Relaxed surfaces of Sn2GeS3 (Pnma)

Miller indices refer to the conventional cell with roughly a = 32.9 Å, b = 3.8 Å, c = 4.5 Å. A slab's termination, or an adsorbate's site, needn't be the most stable one. Unless it was free, the lattice is the bulk crystal's, which may come from another functional.

A (100) slab (4 Ge, 12 S and 8 Sn atoms), relaxed in r2SCAN+rVV10:
24
Lattice="3.8425 0 0 0 4.4508 0 0 0 44.4483" pbc="T T F"
Sn 0.961 1.735 7.16
S 2.882 4.441 7.59
S 0.961 2.335 9.676
Ge 2.882 3.885 9.948
Sn 0.961 0.587 12.52
S 2.882 2.333 12.901
S 0.961 0.108 15.113
Sn 2.882 2.814 15.495
Ge 0.961 1.63 18.079
S 2.882 0.087 18.324
S 0.961 2.175 20.467
Sn 2.882 3.922 20.863
Sn 0.961 0.529 23.585
S 2.882 2.276 23.981
S 0.961 4.364 26.124
Ge 2.882 2.821 26.369
Sn 0.961 1.637 28.953
S 2.882 4.343 29.335
S 0.961 2.118 31.547
Sn 2.882 3.863 31.928
Ge 0.961 0.566 34.5
S 2.882 2.116 34.773
S 0.961 0.01 36.858
Sn 2.882 2.716 37.288

A (100) slab (8 Ge, 24 S and 16 Sn atoms), relaxed in r2SCAN+rVV10 with the first 24 atoms held:
48
Lattice="3.8425 0 0 0 4.4508 0 0 0 77.3446" pbc="T T F"
Sn 0.961 0.533 23.588
S 2.882 2.281 23.989
S 0.961 4.37 26.13
Ge 2.882 2.825 26.379
Sn 0.961 1.639 28.954
S 2.882 4.345 29.343
S 0.961 2.12 31.554
Sn 2.882 3.865 31.942
Ge 0.961 0.6 34.517
S 2.882 2.144 34.766
S 0.961 0.056 36.908
Sn 2.882 2.758 37.308
Sn 0.961 1.693 40.036
S 2.882 4.395 40.437
S 0.961 2.306 42.579
Ge 2.882 3.851 42.828
Sn 0.961 0.586 45.402
S 2.882 2.331 45.791
S 0.961 0.106 48.002
Sn 2.882 2.812 48.39
Ge 0.961 1.626 50.965
S 2.882 0.081 51.214
S 0.961 2.169 53.356
Sn 2.882 3.918 53.756
Sn 0.961 1.735 7.16
S 2.882 4.441 7.59
S 0.961 2.335 9.676
Ge 2.882 3.885 9.948
Sn 0.961 0.587 12.52
S 2.882 2.333 12.901
S 0.961 0.108 15.113
Sn 2.882 2.814 15.495
Ge 0.961 1.63 18.079
S 2.882 0.087 18.324
S 0.961 2.175 20.467
Sn 2.882 3.922 20.863
Sn 0.961 0.529 56.482
S 2.882 2.276 56.877
S 0.961 4.364 59.021
Ge 2.882 2.821 59.266
Sn 0.961 1.637 61.85
S 2.882 4.343 62.231
S 0.961 2.118 64.443
Sn 2.882 3.863 64.824
Ge 0.961 0.566 67.396
S 2.882 2.116 67.669
S 0.961 0.01 69.755
Sn 2.882 2.716 70.185
